Relaxed crystal structures

HfNi14Al (P4/mmm), relaxed in r2SCAN:
{"group": "P4/mmm", "cell": {"a": 5.037, "c": 7.054}, "sites": [["Hf", "1a", 0, 0, 0], ["Al", "1b", 0, 0, 0.5], ["Ni", "1c", 0.5, 0.5, 0], ["Ni", "1d", 0.5, 0.5, 0.5], ["Ni", "2f", 0, 0.5, 0], ["Ni", "2e", 0, 0.5, 0.5], ["Ni", "8r", 0.2583, 0.2583, 0.2565]]}

TiNi14Al (P4/mmm), relaxed in r2SCAN:
{"group": "P4/mmm", "cell": {"a": 4.981, "c": 7.007}, "sites": [["Ti", "1a", 0, 0, 0], ["Al", "1b", 0, 0, 0.5], ["Ni", "1c", 0.5, 0.5, 0], ["Ni", "1d", 0.5, 0.5, 0.5], ["Ni", "2f", 0, 0.5, 0], ["Ni", "2e", 0, 0.5, 0.5], ["Ni", "8r", 0.2546, 0.2546, 0.251]]}

ScCu14Al (P4/mmm), relaxed in r2SCAN:
{"group": "P4/mmm", "cell": {"a": 5.219, "c": 7.166}, "sites": [["Sc", "1a", 0, 0, 0], ["Al", "1b", 0, 0, 0.5], ["Cu", "1c", 0.5, 0.5, 0], ["Cu", "1d", 0.5, 0.5, 0.5], ["Cu", "2f", 0, 0.5, 0], ["Cu", "2e", 0, 0.5, 0.5], ["Cu", "8r", 0.2572, 0.2572, 0.2568]]}

ScCu14Al (Pmm2), relaxed in r2SCAN:
{"group": "Pmm2", "cell": {"a": 3.644, "b": 7.386, "c": 7.256}, "sites": [["Sc", "1a", 0, 0, 0], ["Al", "1d", 0.5, 0.5, 0.2529], ["Cu", "2h", 0.5, 0.2643, -0.002], ["Cu", "1b", 0, 0.5, -0.0002], ["Cu", "1c", 0.5, 0, 0.2682], ["Cu", "2g", 0, 0.2539, 0.2608], ["Cu", "1a", 0, 0, 0.5028], ["Cu", "2h", 0.5, 0.2528, 0.5037], ["Cu", "1b", 0, 0.5, 0.5023], ["Cu", "1c", 0.5, 0, 0.7357], ["Cu", "2g", 0, 0.2572, 0.743], ["Cu", "1d", 0.5, 0.5, 0.7477]]}

ScCu14Al (Pmm2), relaxed in r2SCAN:
{"group": "Pmm2", "cell": {"a": 10.376, "b": 4.193, "c": 4.489}, "sites": [["Sc", "1a", 0, 0, 0], ["Al", "1d", 0.5, 0.5, 0.3151], ["Cu", "2e", 0.2624, 0, -0.0054], ["Cu", "1c", 0.5, 0, -0.0137], ["Cu", "2e", 0.1386, 0, 0.4995], ["Cu", "2e", 0.3777, 0, 0.49], ["Cu", "1b", 0, 0.5, 0.3815], ["Cu", "2f", 0.2485, 0.5, 0.3157], ["Cu", "2f", 0.1404, 0.5, 0.8245], ["Cu", "2f", 0.3784, 0.5, 0.8131]]}

ScCu14Al (Amm2), relaxed in r2SCAN:
{"group": "Amm2", "cell": {"a": 4.19, "b": 10.444, "c": 8.918}, "sites": [["Sc", "2a", 0, 0, 0], ["Al", "2b", 0.5, 0, 0.6846], ["Cu", "2a", 0, 0, 0.5101], ["Cu", "4d", 0, 0.2545, 0.0026], ["Cu", "4d", 0, 0.1244, 0.2652], ["Cu", "4d", 0, 0.1355, 0.7449], ["Cu", "2b", 0.5, 0, 0.1874], ["Cu", "4e", 0.5, 0.2397, 0.1676], ["Cu", "4e", 0.5, 0.1202, 0.4305], ["Cu", "4e", 0.5, 0.1426, 0.9131]]}

AlGe14As (R3m), relaxed in r2SCAN:
{"group": "R3m", "cell": {"a": 8.055, "c": 19.671}, "sites": [["Al", "3a", 0, 0, 0], ["As", "3a", 0, 0, 0.1261], ["Ge", "3a", 0, 0, 0.5014], ["Ge", "3a", 0, 0, 0.6265], ["Ge", "9b", 0.4984, 0.5016, -0.0013], ["Ge", "9b", 0.4985, 0.5015, 0.1239], ["Ge", "9b", 0.4978, 0.5022, 0.5029], ["Ge", "9b", 0.499, 0.501, 0.6275]]}

AlGe14Si (F-43m), relaxed in r2SCAN:
{"group": "F-43m", "cell": {"a": 11.343}, "sites": [["Al", "4a", 0, 0, 0], ["Si", "4b", 0.5, 0.5, 0.5], ["Ge", "24g", 0.0022, 0.25, 0.25], ["Ge", "16e", 0.1245, 0.1245, 0.1245], ["Ge", "16e", 0.6238, 0.6238, 0.6238]]}

AlGe14P (Pm), relaxed in r2SCAN:
{"group": "Pm", "cell": {"a": 16.008, "b": 3.997, "c": 11.303, "beta": 90.06}, "sites": [["Al", "1a", 0, 0, 0.005], ["P", "1b", -0.0005, 0.5, 0.1263], ["Ge", "1a", 0.002, 0, 0.4945], ["Ge", "1b", 0.0019, 0.5, 0.6205], ["Al", "1b", 0.1215, 0.5, 0.2489], ["P", "1a", 0.1227, 0, 0.3704], ["Ge", "1b", 0.1254, 0.5, 0.7484], ["Ge", "1a", 0.1239, 0, 0.874], ["Ge", "1a", 0.251, 0, -0.0079], ["Ge", "1b", 0.2465, 0.5, 0.1178], ["Ge", "1a", 0.2472, 0, 0.4891], ["Ge", "1b", 0.2463, 0.5, 0.6157], ["Ge", "1b", 0.3738, 0.5, 0.2371], ["Ge", "1a", 0.3734, 0, 0.3621], ["Ge", "1b", 0.374, 0.5, 0.7379], ["Ge", "1a", 0.3737, 0, 0.8641], ["Ge", "1a", 0.4995, 0, -0.0124], ["Ge", "1b", 0.4999, 0.5, 0.1135], ["Ge", "1a", 0.4986, 0, 0.489], ["Ge", "1b", 0.4995, 0.5, 0.614], ["Ge", "1b", 0.6257, 0.5, 0.2385], ["Ge", "1a", 0.6248, 0, 0.3639], ["Ge", "1b", 0.625, 0.5, 0.7385], ["Ge", "1a", 0.6244, 0, 0.8639], ["Ge", "1a", 0.7502, 0, -0.0136], ["Ge", "1b", 0.7503, 0.5, 0.112], ["Ge", "1a", 0.7506, 0, 0.4898], ["Ge", "1b", 0.7514, 0.5, 0.6153], ["Ge", "1b", 0.8756, 0.5, 0.2397], ["Ge", "1a", 0.8773, 0, 0.3654], ["Ge", "1b", 0.8749, 0.5, 0.7434], ["Ge", "1a", 0.8783, 0, 0.8697]]}

AlGe14Si (R3m), relaxed in r2SCAN:
{"group": "R3m", "cell": {"a": 8.021, "c": 19.637}, "sites": [["Al", "3a", 0, 0, 0], ["Ge", "3a", 0, 0, 0.1245], ["Ge", "3a", 0, 0, 0.5015], ["Si", "3a", 0, 0, 0.6253], ["Ge", "9b", 0.5006, 0.4994, -0.0012], ["Ge", "9b", 0.5005, 0.4995, 0.125], ["Ge", "9b", 0.5014, 0.4986, 0.5011], ["Ge", "9b", 0.4993, 0.5007, 0.6255]]}
